Relaxed surfaces of Hf2Mo3Si (P63/mmc)

Miller indices refer to the conventional cell with roughly a = 5.2 Å, c = 8.4 Å. A slab's termination, or an adsorbate's site, needn't be the most stable one. Unless it was free, the lattice is the bulk crystal's, which may come from another functional.

A (0001) slab (16 Hf, 24 Mo and 8 Si atoms), relaxed in r2SCAN:
48
Lattice="5.2592 0 0 0 9.1092 0 0 0 32.1947" pbc="T T F"
Si 0 9.1 7.605
Hf 2.63 1.334 8.174
Hf 0 6.272 8.191
Mo 0 1.584 9.62
Mo 1.299 3.817 9.597
Mo 3.96 3.817 9.597
Mo 2.63 6.064 9.668
Mo 1.343 8.303 9.69
Mo 3.916 8.303 9.69
Hf 2.63 1.538 11.236
Hf 0 6.035 11.255
Si 0 0.021 11.816
Si 2.63 4.533 11.784
Hf 0 3.048 12.338
Hf 2.63 7.564 12.368
Mo 1.35 0.778 13.944
Mo 3.909 0.778 13.944
Mo 2.63 3.004 13.945
Mo 1.284 5.323 13.954
Mo 3.975 5.323 13.954
Mo 0 7.546 13.958
Hf 2.63 7.588 15.549
Hf 0 3.037 15.551
Si 0 0.013 16.089
Si 2.63 4.542 16.106
Hf 2.63 1.518 16.644
Hf 0 6.076 16.646
Mo 0 1.551 18.249
Mo 2.63 6.118 18.237
Mo 1.345 8.341 18.24
Mo 3.914 8.341 18.24
Mo 1.279 3.776 18.251
Mo 3.98 3.776 18.251
Hf 0 6.1 19.827
Hf 2.63 1.507 19.856
Si 0 0.022 20.411
Si 2.63 4.534 20.378
Hf 2.63 7.628 20.94
Hf 0 3.016 20.958
Mo 1.287 5.361 22.505
Mo 3.973 5.361 22.505
Mo 0 7.6 22.527
Mo 1.33 0.738 22.598
Mo 3.929 0.738 22.598
Mo 2.63 2.971 22.575
Hf 0 3.22 24.021
Hf 2.63 7.392 24.004
Si 2.63 4.564 24.59

A (0001) slab (8 Hf, 12 Mo and 4 Si atoms), relaxed in r2SCAN with the first 12 atoms held:
24
Lattice="5.2592 0 0 -2.6296 4.5546 0 0 0 31.6496" pbc="T T F"
Si 0 0 11.799
Hf 0 3.036 12.344
Mo 1.348 0.778 13.948
Mo 3.912 0.778 13.948
Mo 2.63 2.999 13.948
Hf 0 3.036 15.552
Si 0 0 16.097
Hf 2.63 1.518 16.642
Mo 0 1.556 18.247
Mo -1.282 3.777 18.247
Mo 1.282 3.777 18.247
Hf 2.63 1.518 19.851
Si 0 0 7.568
Hf 2.63 1.518 8.108
Mo 0 1.55 9.646
Mo -1.288 3.78 9.646
Mo 1.288 3.78 9.646
Hf 2.63 1.518 11.243
Si 0 0 20.405
Hf 0 3.036 20.946
Mo 1.329 0.767 22.569
Mo 3.93 0.767 22.569
Mo 2.63 3.02 22.569
Hf 0 3.036 23.92

A (10-10) slab (24 Hf, 36 Mo and 12 Si atoms), relaxed in r2SCAN:
72
Lattice="8.5973 0 0 0 10.5184 0 0 0 28.6639" pbc="T T F"
Si 4.338 0.001 7.884
Si 8.558 0.001 7.884
Mo 6.448 1.347 8.318
Mo 6.448 9.177 8.316
Mo 6.448 3.944 8.419
Mo 6.448 6.551 8.428
Mo 2.149 10.514 9.004
Hf 0.515 2.536 9.103
Hf 3.784 2.536 9.103
Mo 2.149 5.253 9.092
Hf 0.52 7.982 9.095
Hf 3.779 7.982 9.095
Mo 6.448 2.641 10.487
Hf 4.829 5.256 10.506
Hf 8.067 5.256 10.506
Mo 6.448 7.878 10.467
Hf 4.868 0.002 10.647
Hf 8.028 0.002 10.647
Mo 2.149 3.952 11.174
Mo 2.149 6.564 11.169
Mo 2.149 1.271 11.285
Mo 2.149 9.254 11.273
Si 0.001 7.874 12.048
Si 4.298 7.874 12.048
Si 0.002 2.641 12.059
Si 4.297 2.641 12.059
Mo 6.448 3.973 12.845
Mo 6.448 6.536 12.815
Mo 6.448 1.297 12.881
Mo 6.448 9.228 12.859
Hf 0.551 5.251 13.537
Hf 3.748 5.251 13.537
Hf 0.559 0.011 13.604
Hf 3.74 0.011 13.604
Mo 2.149 2.642 13.613
Mo 2.149 7.878 13.589
Mo 6.448 0.011 15.075
Hf 4.85 2.638 15.126
Hf 8.046 2.638 15.126
Mo 6.448 5.246 15.05
Hf 4.858 7.878 15.06
Hf 8.038 7.878 15.06
Mo 2.149 1.353 15.849
Mo 2.149 3.916 15.818
Mo 2.149 6.591 15.783
Mo 2.149 9.179 15.805
Si 4.3 0.015 16.616
Si 8.596 0.015 16.616
Si 4.301 5.248 16.605
Si 8.595 5.248 16.605
Mo 6.448 6.618 17.379
Mo 6.448 9.153 17.391
Mo 6.448 1.325 17.495
Mo 6.448 3.937 17.49
Hf 0.569 7.887 18.016
Hf 3.73 7.887 18.016
Mo 2.149 0.01 18.197
Hf 0.531 2.633 18.158
Hf 3.768 2.633 18.158
Mo 2.149 5.247 18.177
Mo 6.448 2.636 19.572
Hf 4.813 5.353 19.561
Hf 8.083 5.353 19.561
Hf 4.819 10.425 19.569
Hf 8.077 10.425 19.569
Mo 6.448 7.893 19.659
Mo 2.149 1.338 20.236
Mo 2.149 3.945 20.245
Mo 2.149 6.541 20.346
Mo 2.149 9.231 20.348
Si 0.039 7.887 20.78
Si 4.259 7.887 20.78

A (11-20) slab (16 Hf, 24 Mo and 8 Si atoms), relaxed in r2SCAN:
48
Lattice="8.5973 0 0 0 9.1092 0 0 0 25.4528" pbc="T T F"
Mo 2.149 3.847 7.682
Mo 6.448 5.262 7.682
Mo 2.149 1.559 8.739
Mo 6.448 7.55 8.739
Hf 4.817 3.044 8.884
Hf 8.079 3.044 8.884
Hf 0.518 6.065 8.884
Hf 3.78 6.065 8.884
Si 0 0 8.971
Si 4.299 0 8.971
Mo 6.448 0.787 10.037
Mo 2.149 8.323 10.037
Mo 2.149 3.776 10.069
Mo 6.448 5.333 10.069
Hf 0.567 1.512 11.406
Hf 3.732 1.512 11.406
Mo 6.448 2.975 11.405
Si 0 4.555 11.437
Si 4.299 4.555 11.437
Mo 2.149 6.134 11.405
Hf 4.865 7.597 11.406
Hf 8.031 7.597 11.406
Mo 6.448 0.766 12.664
Mo 2.149 8.343 12.664
Mo 2.149 3.788 12.789
Mo 6.448 5.321 12.789
Si 0 0 14.016
Si 4.299 0 14.016
Mo 2.149 1.579 14.048
Hf 4.865 3.042 14.047
Hf 8.031 3.042 14.047
Hf 0.567 6.067 14.047
Hf 3.732 6.067 14.047
Mo 6.448 7.53 14.048
Mo 6.448 0.778 15.384
Mo 2.149 3.768 15.416
Mo 6.448 5.341 15.416
Mo 2.149 8.331 15.384
Si 0 4.555 16.482
Si 4.299 4.555 16.482
Hf 0.518 1.51 16.569
Hf 3.78 1.51 16.569
Hf 4.817 7.599 16.569
Hf 8.079 7.599 16.569
Mo 6.448 2.996 16.714
Mo 2.149 6.114 16.714
Mo 6.448 0.708 17.77
Mo 2.149 8.402 17.77

A (10-11) slab (12 Hf, 18 Mo and 6 Si atoms), relaxed in r2SCAN with the first 12 atoms held:
36
Lattice="5.2592 0 0 2.6296 9.7293 0 0 0 26.4034" pbc="T T F"
Hf 2.63 7.368 11.525
Mo 2.63 4.294 11.571
Si 2.63 1.666 11.94
Mo 5.259 8.768 12.309
Hf 5.259 5.694 12.356
Hf 5.259 0.474 13.027
Mo 1.282 3.201 13.634
Mo 3.977 3.201 13.634
Si 2.63 5.465 13.953
Mo 3.977 7.728 14.271
Mo 6.541 7.728 14.271
Hf 2.63 0.727 14.879
Mo 5.259 6.483 7.701
Hf 5.259 9.302 7.691
Si 5.259 3.585 8.164
Mo 5.258 1.088 8.272
Hf 2.629 7.763 8.407
Hf 2.629 2.622 9.022
Mo 3.918 5.321 9.595
Mo 6.6 5.321 9.594
Si 5.259 7.576 9.98
Mo 1.291 0.138 10.223
Mo 3.968 0.138 10.223
Hf 5.259 2.844 10.895
Hf 5.259 5.225 15.548
Mo 5.259 2.155 15.593
Si 2.63 9.281 15.945
Mo 2.629 6.631 16.375
Hf 2.63 3.509 16.536
Hf 5.259 8.122 16.969
Mo 1.357 1.063 17.666
Mo 3.902 1.062 17.666
Si 5.259 3.436 17.834
Mo 4.004 5.685 18.227
Mo 6.515 5.685 18.227
Hf 2.63 8.487 18.611

A (10-12) slab (16 Hf, 24 Mo and 8 Si atoms), relaxed in r2SCAN:
48
Lattice="5.2592 0 0 0 12.5257 0 0 0 27.2554" pbc="T T F"
Hf 0 3.124 7.801
Mo 1.34 0.543 7.976
Mo 3.92 0.543 7.976
Hf 2.63 10.43 8.413
Mo 0 6.236 8.546
Si 0 8.776 9.022
Si 2.63 2.468 9.078
Mo 0 11.452 9.408
Hf 2.63 7.369 9.616
Mo 1.292 4.632 9.909
Mo 3.968 4.632 9.909
Hf 0 1.841 10.454
Hf 2.63 0.021 10.668
Mo 1.351 9.78 11.031
Mo 3.909 9.78 11.031
Hf 0 7.024 11.378
Mo 2.63 2.958 11.605
Si 2.63 5.553 12.031
Si 0 11.805 12.079
Mo 2.63 8.143 12.524
Hf 0 4.074 12.699
Mo 1.348 1.325 13.116
Mo 3.912 1.325 13.116
Hf 2.63 11.075 13.518
Hf 0 9.217 13.738
Mo 1.282 6.441 14.14
Mo 3.977 6.441 14.14
Hf 2.63 3.692 14.557
Mo 0 12.149 14.731
Si 0 2.213 15.225
Si 2.63 8.487 15.177
Mo 0 4.808 15.65
Hf 2.63 0.742 15.877
Mo 1.279 10.512 16.224
Mo 3.98 10.512 16.224
Hf 0 7.745 16.588
Hf 2.63 5.925 16.802
Mo 1.338 3.134 17.346
Mo 3.921 3.134 17.346
Hf 0 0.397 17.639
Mo 2.63 8.84 17.848
Si 0 5.298 18.177
Si 2.63 11.516 18.233
Mo 2.63 1.53 18.709
Hf 0 9.861 18.842
Mo 1.29 7.223 19.279
Mo 3.969 7.223 19.279
Hf 2.63 4.642 19.454

A (11-22) slab (20 Hf, 30 Mo and 10 Si atoms), relaxed in r2SCAN:
60
Lattice="9.1092 0 0 0 10.0784 0 0 0 26.2159" pbc="T T F"
Mo 1.608 5.402 7.736
Hf 7.587 1.81 8.498
Hf 6.069 6.865 8.486
Mo 3.689 4.814 8.595
Mo 8.397 4.786 8.651
Mo 5.187 9.797 8.699
Mo 0.749 9.855 8.686
Si 4.645 2.188 8.785
Si 0.054 7.233 8.783
Hf 1.536 2.762 8.993
Hf 2.98 7.691 8.999
Mo 6.135 4.154 9.648
Mo 7.549 9.187 9.666
Hf 2.999 0.461 10.547
Hf 1.521 5.482 10.651
Si 9.09 0.946 10.848
Mo 8.323 3.469 10.814
Si 4.567 5.96 10.838
Mo 5.316 8.507 10.787
Mo 3.784 3.438 10.893
Mo 0.766 8.492 10.909
Hf 7.598 6.442 11.141
Hf 6.069 1.368 11.161
Mo 1.557 2.754 12.002
Mo 3.003 7.792 11.999
Hf 6.065 4.124 12.797
Hf 7.597 9.159 12.806
Mo 8.33 2.045 13.126
Mo 3.774 2.084 13.078
Si 0 4.589 13.108
Mo 0.779 7.134 13.09
Mo 5.335 7.095 13.138
Si 4.555 9.629 13.108
Hf 1.513 0.02 13.41
Hf 3.044 5.055 13.418
Mo 6.106 1.387 14.217
Mo 7.553 6.425 14.214
Hf 1.512 2.737 15.075
Hf 3.04 7.811 15.055
Mo 8.344 0.687 15.307
Mo 5.325 5.741 15.323
Mo 3.793 0.672 15.428
Si 4.542 3.219 15.378
Mo 0.786 5.71 15.402
Si 0.019 8.233 15.367
Hf 7.588 3.697 15.565
Hf 6.11 8.718 15.668
Mo 2.974 5.025 16.568
Mo 1.56 10.07 16.55
Hf 6.129 1.488 17.217
Hf 7.573 6.417 17.223
Si 9.055 1.946 17.433
Si 4.464 6.991 17.431
Mo 8.36 9.402 17.53
Mo 3.923 9.46 17.517
Mo 0.712 4.393 17.565
Mo 5.42 4.365 17.621
Hf 3.04 2.314 17.73
Hf 1.522 7.369 17.718
Mo 7.501 3.777 18.48

A (11-21) slab (20 Hf, 30 Mo and 10 Si atoms), relaxed in r2SCAN with the first 21 atoms held:
60
Lattice="9.1092 0 0 4.5546 8.9905 0 0 0 27.5417" pbc="T T F"
Hf 3.036 2.051 11.71
Si 9.109 2.572 11.869
Hf 6.073 3.094 12.029
Mo 0.778 0.123 12.529
Mo 5.333 0.142 12.466
Mo 10.665 4.628 12.498
Hf 6.073 6.162 12.967
Si 9.109 6.683 13.126
Hf 12.146 7.204 13.286
Mo 3.777 4.253 13.724
Mo 8.331 4.234 13.787
Mo 7.553 8.738 13.755
Hf 7.591 1.282 14.224
Si 4.555 1.803 14.384
Hf 1.518 2.324 14.543
Mo 6.111 3.859 15.012
Mo 9.887 8.344 15.044
Mo 5.333 8.363 14.981
Hf 10.627 5.393 15.482
Si 4.555 5.914 15.641
Hf 7.591 6.435 15.801
Mo 9.782 1.696 7.714
Hf 6.046 7.706 8.168
Si 8.956 8.134 8.357
Hf 12.163 8.676 8.417
Mo 2.994 1.303 8.678
Mo 8.449 5.71 8.757
Mo 3.804 5.884 8.757
Hf 7.581 2.808 9.259
Si 4.524 3.3 9.488
Hf 10.662 3.814 9.553
Mo 5.345 0.906 9.928
Mo 6.128 5.409 9.907
Mo 0.777 0.904 9.958
Hf 10.653 6.918 10.419
Si 4.557 7.464 10.633
Hf 7.595 7.975 10.819
Mo 8.345 5.023 11.141
Mo 7.535 0.528 11.25
Mo 3.791 5.027 11.268
Mo 8.342 3.469 16.243
Mo 3.764 3.471 16.345
Mo 12.084 7.966 16.262
Hf 3.052 0.501 16.718
Si 9.113 1.044 16.907
Hf 6.07 1.582 17.018
Mo 1.581 3.082 17.628
Mo 5.322 7.59 17.561
Mo 9.879 7.568 17.568
Hf 6.101 4.63 18.006
Si 9.099 5.18 18.016
Hf 3.012 5.697 18.267
Mo 8.246 2.664 18.837
Mo 3.842 2.761 18.795
Mo 7.571 7.206 18.819
Hf 12.145 8.809 19.102
Si 4.566 0.363 19.174
Hf 1.543 0.757 19.38
Mo 6.125 2.406 19.818
Mo 5.241 6.772 19.801

A (20-21) slab (20 Hf, 30 Mo and 10 Si atoms), relaxed in r2SCAN with the first 20 atoms held:
60
Lattice="5.2592 0 0 2.6296 17.7877 0 0 0 25.5005" pbc="T T F"
Si 5.259 16.621 10.802
Mo 2.63 5.465 10.949
Hf 2.63 11.55 11.029
Mo 3.912 14.345 11.004
Mo 6.607 14.345 11.004
Hf 5.259 7.006 11.396
Si 2.63 2.989 11.903
Hf 2.63 16.76 12.409
Mo 3.977 9.421 12.802
Mo 6.541 9.421 12.802
Hf 5.259 12.215 12.776
Mo 2.63 0.513 12.857
Si 2.63 7.144 13.003
Hf 5.259 2.074 13.231
Mo 1.282 4.868 13.205
Mo 3.977 4.868 13.205
Mo 2.63 13.776 13.15
Hf 5.259 15.317 13.598
Si 2.63 11.3 14.104
Hf 5.259 7.283 14.611
Si 5.259 4.017 7.859
Hf 2.63 0.013 8.169
Mo 5.259 1.6 8.475
Mo 3.799 10.627 8.493
Mo 6.719 10.627 8.493
Hf 2.63 13.361 8.492
Mo 1.324 6.011 8.794
Mo 3.935 6.011 8.794
Si 5.259 8.248 8.786
Mo 5.259 15.021 8.781
Hf 2.63 3.253 8.859
Hf 2.63 16.422 9.264
Si 5.259 12.476 9.715
Hf 2.63 8.448 10.108
Mo 1.293 1.108 10.564
Mo 3.967 1.108 10.564
Hf 5.259 3.9 10.638
Mo 5.259 10.014 10.653
Hf 2.63 2.742 14.95
Mo 3.971 17.733 14.998
Mo 6.547 17.733 14.998
Mo 2.63 8.823 15.115
Si 2.63 15.453 15.184
Mo 5.259 4.275 15.349
Hf 5.259 10.385 15.415
Mo 3.965 13.183 15.404
Mo 6.553 13.183 15.404
Hf 2.63 5.843 15.917
Si 5.259 1.816 16.281
Hf 5.259 15.629 16.729
Hf 2.63 11.12 17.073
Si 5.259 6.038 17.227
Mo 1.251 8.324 17.151
Mo 4.009 8.324 17.151
Mo 2.63 17.047 17.217
Mo 5.259 12.585 17.446
Hf 2.63 0.931 17.49
Mo 1.456 3.67 17.515
Mo 3.803 3.67 17.515
Hf 2.63 14.2 17.774

A (21-30) slab (24 Hf, 36 Mo and 12 Si atoms), relaxed in r2SCAN:
72
Lattice="8.5973 0 0 0 13.9146 0 0 0 24.7551" pbc="T T F"
Mo 6.448 5.915 7.7
Hf 4.85 12.946 7.757
Hf 8.046 12.946 7.757
Mo 2.149 4.563 7.925
Mo 2.149 11.541 8.026
Mo 6.448 1.389 8.348
Mo 6.448 8.423 8.306
Si 4.306 9.959 8.292
Si 8.59 9.959 8.292
Mo 2.149 13.774 8.583
Hf 0.508 6.957 8.71
Hf 3.79 6.957 8.71
Hf 4.842 3.933 9.218
Hf 8.054 3.933 9.218
Mo 6.448 10.959 9.205
Mo 2.149 2.54 9.386
Mo 2.149 9.391 9.499
Si 0.001 0.957 9.856
Si 4.297 0.957 9.856
Mo 6.448 6.463 10.003
Mo 6.448 13.344 10.154
Mo 2.149 4.952 10.283
Hf 0.559 11.926 10.431
Hf 3.74 11.926 10.431
Hf 4.87 8.938 10.943
Hf 8.026 8.938 10.943
Mo 6.448 2.013 10.971
Mo 2.149 7.493 11.186
Mo 2.149 0.512 11.266
Si 4.308 5.96 11.485
Si 8.588 5.96 11.485
Mo 6.448 4.431 11.798
Mo 6.448 11.431 11.814
Hf 0.553 2.97 12.062
Hf 3.746 2.97 12.062
Mo 2.149 9.907 12.058
Hf 4.851 0.011 12.693
Hf 8.045 0.011 12.693
Mo 6.448 6.99 12.697
Mo 2.149 5.465 12.942
Mo 2.149 12.465 12.957
Si 0.009 10.937 13.27
Si 4.289 10.937 13.27
Mo 6.448 2.469 13.489
Mo 6.448 9.404 13.569
Mo 2.149 0.968 13.784
Hf 0.571 7.958 13.812
Hf 3.727 7.958 13.812
Hf 4.857 4.971 14.324
Hf 8.039 4.971 14.324
Mo 6.448 11.945 14.472
Mo 2.149 3.552 14.602
Mo 2.149 10.434 14.752
Si 4.3 2.025 14.9
Si 8.596 2.025 14.9
Mo 6.448 7.505 15.256
Mo 6.448 0.442 15.369
Mo 2.149 5.937 15.55
Hf 0.544 12.963 15.537
Hf 3.755 12.963 15.537
Hf 4.807 9.939 16.045
Hf 8.089 9.939 16.045
Mo 6.448 3.122 16.172
Mo 2.149 1.593 16.407
Mo 2.149 8.473 16.449
Si 0.007 6.938 16.463
Si 4.291 6.938 16.463
Mo 6.448 5.355 16.729
Mo 6.448 12.333 16.83
Hf 0.551 3.95 16.998
Hf 3.748 3.95 16.998
Mo 2.149 10.981 17.055

A (10-13) slab (20 Hf, 30 Mo and 10 Si atoms), relaxed in r2SCAN with the first 19 atoms held:
60
Lattice="5.2592 0 0 2.6296 16.1436 0 0 0 26.9056" pbc="T T F"
Mo 3.912 14.092 11.33
Mo 6.607 14.092 11.33
Hf 2.63 0.714 11.486
Mo 5.259 4.751 12.129
Si 2.63 8.434 12.351
Mo 5.259 12.116 12.573
Hf 5.259 0.01 13.217
Mo 1.348 2.775 13.372
Mo 3.912 2.775 13.372
Hf 2.63 5.573 13.507
Hf 5.259 7.439 13.621
Si 5.259 14.578 13.564
Mo 3.977 10.237 13.756
Mo 6.541 10.237 13.756
Hf 2.63 13.003 13.911
Mo 2.63 0.896 14.554
Si 5.259 4.579 14.777
Mo 2.63 8.261 14.999
Hf 5.259 12.298 15.642
Mo 2.63 3.654 7.849
Si 2.63 15.799 7.756
Hf 5.259 7.736 8.512
Mo 3.989 10.455 8.569
Mo 6.529 10.455 8.569
Si 2.63 5.996 8.803
Hf 2.63 13.204 8.795
Hf 5.259 15.199 8.838
Mo 1.333 1.765 8.869
Mo 3.926 1.765 8.869
Hf 5.259 4.468 9.117
Mo 2.63 8.61 9.666
Si 5.259 12.256 9.939
Mo 2.63 15.998 10.24
Hf 2.63 3.857 10.786
Mo 1.281 6.642 10.948
Mo 3.979 6.642 10.948
Si 5.259 2.317 11.117
Hf 5.259 9.447 11.085
Hf 2.63 11.289 11.19
Mo 3.905 15.066 15.811
Mo 6.614 15.066 15.811
Hf 5.259 1.75 15.907
Hf 2.63 3.575 16.03
Si 2.63 10.746 15.983
Mo 1.349 6.377 16.185
Mo 3.91 6.377 16.185
Hf 5.259 9.169 16.298
Mo 2.63 13.174 17.105
Si 2.63 0.757 17.172
Mo 5.259 4.418 17.461
Hf 2.63 8.547 18.003
Mo 3.974 11.19 18.186
Mo 6.544 11.19 18.186
Hf 5.259 14.001 18.215
Si 5.259 7.052 18.321
Hf 2.63 16.057 18.281
Mo 1.358 2.559 18.551
Mo 3.901 2.559 18.551
Hf 2.63 5.264 18.617
Mo 5.259 9.408 19.285

A (20-23) slab (24 Hf, 36 Mo and 12 Si atoms), relaxed in r2SCAN with the first 28 atoms held:
72
Lattice="5.2592 0 0 2.6296 21.9626 0 0 0 25.653" pbc="T T F"
Si 5.259 10.096 10.902
Mo 5.259 12.747 11.021
Mo 1.282 1.73 11.066
Mo 3.977 1.73 11.066
Hf 5.259 15.778 11.539
Si 2.63 3.897 11.794
Hf 2.63 8.725 11.752
Hf 5.259 21.032 11.836
Hf 2.63 13.98 12.049
Mo 1.282 6.064 12.522
Mo 3.977 6.064 12.522
Mo 2.63 17.01 12.566
Si 2.63 19.661 12.685
Mo 5.259 0.349 12.804
Mo 3.912 11.295 12.849
Mo 6.607 11.295 12.849
Hf 5.259 3.379 13.322
Hf 5.259 18.29 13.535
Hf 5.259 8.634 13.619
Si 5.259 13.462 13.577
Hf 2.63 1.581 13.832
Mo 2.63 4.612 14.349
Mo 3.912 15.629 14.305
Mo 6.607 15.629 14.305
Si 2.63 7.263 14.468
Mo 2.63 9.914 14.587
Mo 3.977 20.859 14.632
Mo 6.541 20.859 14.632
Mo 1.164 4.478 7.624
Mo 4.095 4.478 7.624
Hf 2.63 18.593 8.241
Hf 5.259 1.916 8.407
Si 5.259 6.657 8.371
Hf 5.259 11.412 8.435
Hf 5.259 16.785 8.682
Mo 1.361 8.926 8.945
Mo 3.899 8.926 8.945
Mo 5.259 19.846 8.906
Si 2.63 0.436 9.227
Mo 2.63 3.17 9.192
Mo 4.001 14.116 9.281
Mo 6.518 14.116 9.281
Hf 2.63 6.32 9.635
Si 2.63 16.248 10.036
Hf 2.63 21.094 10.026
Hf 2.63 11.449 10.1
Hf 5.259 4.44 10.294
Mo 3.979 18.457 10.736
Mo 6.54 18.457 10.736
Mo 5.259 7.471 10.804
Hf 2.63 12.95 15.072
Si 5.259 1.083 15.313
Hf 5.259 5.921 15.254
Hf 2.63 18.232 15.346
Hf 5.259 11.118 15.737
Mo 1.341 3.232 16.098
Mo 3.919 3.232 16.098
Si 5.259 16.931 16.135
Mo 5.259 14.209 16.178
Mo 1.3 8.445 16.436
Mo 3.959 8.445 16.436
Mo 5.259 19.488 16.37
Hf 2.63 0.615 16.799
Si 2.63 10.769 16.959
Hf 2.63 15.464 16.974
Hf 2.63 5.836 17.102
Hf 2.63 20.924 17.191
Mo 5.259 1.756 17.745
Mo 3.821 12.927 17.743
Mo 6.698 12.927 17.743
Si 5.259 4.712 17.768
Mo 5.259 7.138 18.069

A (11-23) slab (24 Hf, 36 Mo and 12 Si atoms), relaxed in r2SCAN with the first 27 atoms held:
72
Lattice="9.1092 0 0 4.5546 11.6682 0 0 0 26.2567" pbc="T T F"
Mo 3.777 5.618 10.915
Hf 10.627 7.711 11.007
Si 4.555 8.113 11.375
Hf 7.591 8.514 11.744
Mo 5.333 10.607 11.835
Mo 10.665 4.751 11.859
Mo 9.887 10.563 11.884
Hf 7.591 0.988 11.975
Si 4.555 1.389 12.344
Hf 1.518 1.791 12.712
Mo 3.777 3.884 12.804
Mo 12.108 9.696 12.828
Mo 8.331 3.84 12.852
Hf 6.073 5.933 12.944
Si 9.109 6.335 13.313
Hf 3.036 6.736 13.681
Mo 6.111 2.973 13.797
Mo 5.333 8.785 13.821
Mo 9.887 8.829 13.773
Hf 7.591 10.878 13.913
Si 4.555 11.28 14.281
Hf 6.073 0.013 14.65
Mo 8.331 2.106 14.742
Mo 3.777 2.062 14.79
Mo 7.553 7.918 14.766
Hf 10.627 4.155 14.882
Si 4.555 4.557 15.25
Si 4.783 11.495 7.732
Hf 2.98 0.316 8.095
Mo 5.175 2.416 8.12
Mo 9.945 2.371 8.062
Mo 10.729 8.129 8.197
Hf 7.598 4.407 8.269
Si 4.629 4.784 8.635
Mo 7.605 1.572 8.9
Hf 10.655 5.324 8.906
Mo 3.702 7.384 8.923
Mo 8.402 7.38 8.941
Hf 6.032 9.455 9.202
Si 9.091 9.8 9.522
Hf 12.114 10.29 9.746
Mo 6.132 6.548 9.836
Mo 5.339 0.724 9.851
Mo 0.772 0.708 10.028
Hf 3.047 2.784 10.024
Si 9.077 3.195 10.407
Hf 6.088 3.551 10.795
Mo 8.324 5.686 10.826
Mo 7.565 11.458 10.908
Hf 7.594 4.984 15.583
Mo 1.557 1.208 15.717
Mo 5.336 7.042 15.704
Mo 9.896 6.987 15.782
Hf 12.121 9.115 15.817
Si 9.132 9.503 16.19
Hf 6.08 9.892 16.589
Mo 3.795 0.335 16.73
Mo 8.31 0.288 16.747
Hf 6.141 2.441 16.783
Mo 2.981 6.108 16.772
Si 9.129 2.88 17.08
Hf 3.068 3.247 17.403
Mo 5.428 5.263 17.698
Mo 9.823 5.287 17.67
Hf 7.585 7.376 17.706
Mo 10.614 11.052 17.673
Si 4.476 7.885 17.978
Hf 10.625 8.257 18.332
Mo 7.509 4.53 18.426
Hf 1.4 0.677 18.5
Mo 8.292 10.187 18.505
Mo 13.03 10.263 18.491

A (20-21) slab (40 Hf, 60 Mo and 20 Si atoms), relaxed in r2SCAN:
120
Lattice="10.5184 0 0 2.6296 17.7877 0 0 0 26.0069" pbc="T T F"
Si 10.519 4.004 7.864
Hf 2.622 0.058 8.212
Hf 7.895 0.054 8.209
Mo 10.518 1.57 8.457
Mo 3.82 10.625 8.496
Mo 6.702 10.63 8.492
Mo 9.04 10.632 8.499
Mo 11.991 10.629 8.503
Hf 2.631 13.357 8.518
Hf 7.886 13.37 8.514
Mo 5.256 1.781 8.553
Mo 1.341 5.984 8.789
Mo 3.996 6 8.835
Mo 6.522 5.999 8.836
Mo 9.181 5.985 8.79
Si 10.521 8.231 8.774
Si 5.258 8.272 8.787
Mo 5.26 15.028 8.796
Mo 10.518 15.03 8.798
Hf 2.505 3.207 8.909
Hf 8.015 3.206 8.906
Hf 2.633 16.426 9.285
Hf 7.885 16.46 9.278
Si 5.255 12.48 9.729
Si 10.523 12.474 9.728
Hf 2.641 8.451 10.098
Hf 7.878 8.453 10.092
Hf 5.259 3.918 10.543
Mo 1.283 1.106 10.613
Mo 3.956 1.12 10.557
Mo 6.56 1.122 10.552
Mo 9.238 1.107 10.608
Mo 10.518 10.012 10.643
Hf 10.518 3.902 10.674
Mo 5.259 10.021 10.668
Si 5.261 16.633 10.823
Si 10.517 16.637 10.816
Mo 2.638 5.466 10.901
Mo 7.881 5.467 10.899
Mo 3.921 14.342 11.021
Mo 6.599 14.349 11.01
Mo 11.86 14.346 11.011
Mo 9.174 14.352 11
Hf 2.632 11.546 11.069
Hf 7.886 11.551 11.066
Hf 5.26 7.014 11.392
Hf 10.518 7.008 11.382
Si 2.623 3.004 11.902
Si 7.895 3.006 11.899
Hf 2.633 16.766 12.433
Hf 7.885 16.77 12.415
Mo 3.982 9.416 12.808
Mo 6.536 9.417 12.807
Mo 9.238 9.409 12.783
Mo 11.799 9.409 12.785
Hf 5.26 12.217 12.814
Hf 10.517 12.233 12.766
Mo 2.637 0.504 12.865
Mo 7.882 0.507 12.857
Si 2.643 7.145 13.002
Si 7.875 7.144 13.004
Mo 2.637 13.782 13.15
Mo 7.882 13.784 13.142
Hf 5.258 2.072 13.193
Hf 10.52 2.056 13.241
Mo 1.281 4.88 13.224
Mo 3.982 4.872 13.2
Mo 6.536 4.873 13.199
Mo 9.238 4.88 13.222
Hf 5.263 15.307 13.592
Hf 10.515 15.31 13.574
Si 2.623 11.283 14.108
Si 7.896 11.285 14.105
Hf 5.259 7.275 14.615
Hf 10.519 7.281 14.625
Hf 2.632 2.738 14.941
Hf 7.886 2.742 14.938
Mo 3.974 17.724 15.007
Mo 6.549 17.728 14.997
Mo 9.227 17.734 14.986
Mo 11.806 17.731 14.996
Mo 2.638 8.822 15.108
Mo 7.881 8.823 15.106
Si 2.631 15.439 15.19
Si 7.887 15.443 15.184
Mo 5.259 4.268 15.339
Hf 10.519 10.387 15.333
Mo 10.519 4.277 15.364
Mo 9.236 13.183 15.394
Mo 11.799 13.182 15.399
Hf 5.259 10.371 15.464
Mo 3.958 13.167 15.455
Mo 6.562 13.169 15.45
Hf 2.641 5.836 15.915
Hf 7.878 5.838 15.909
Si 5.264 1.809 16.278
Si 10.514 1.815 16.279
Hf 5.263 15.616 16.729
Hf 10.515 15.651 16.722
Hf 2.504 11.083 17.101
Hf 8.014 11.082 17.098
Si 5.26 6.017 17.22
Si 10.516 6.058 17.233
Mo 1.337 8.304 17.217
Mo 3.996 8.29 17.171
Mo 6.523 8.289 17.172
Mo 9.178 8.304 17.218
Mo 2.63 17.047 17.209
Mo 7.888 17.048 17.211
Hf 2.632 0.919 17.493
Hf 7.887 0.932 17.489
Mo 1.478 3.657 17.508
Mo 3.816 3.659 17.515
Mo 6.698 3.664 17.511
Mo 9.046 3.66 17.503
Mo 5.262 12.508 17.454
Mo 10.519 12.719 17.55
Hf 2.624 14.235 17.798
Hf 7.897 14.231 17.795
Si 10.518 10.285 18.143
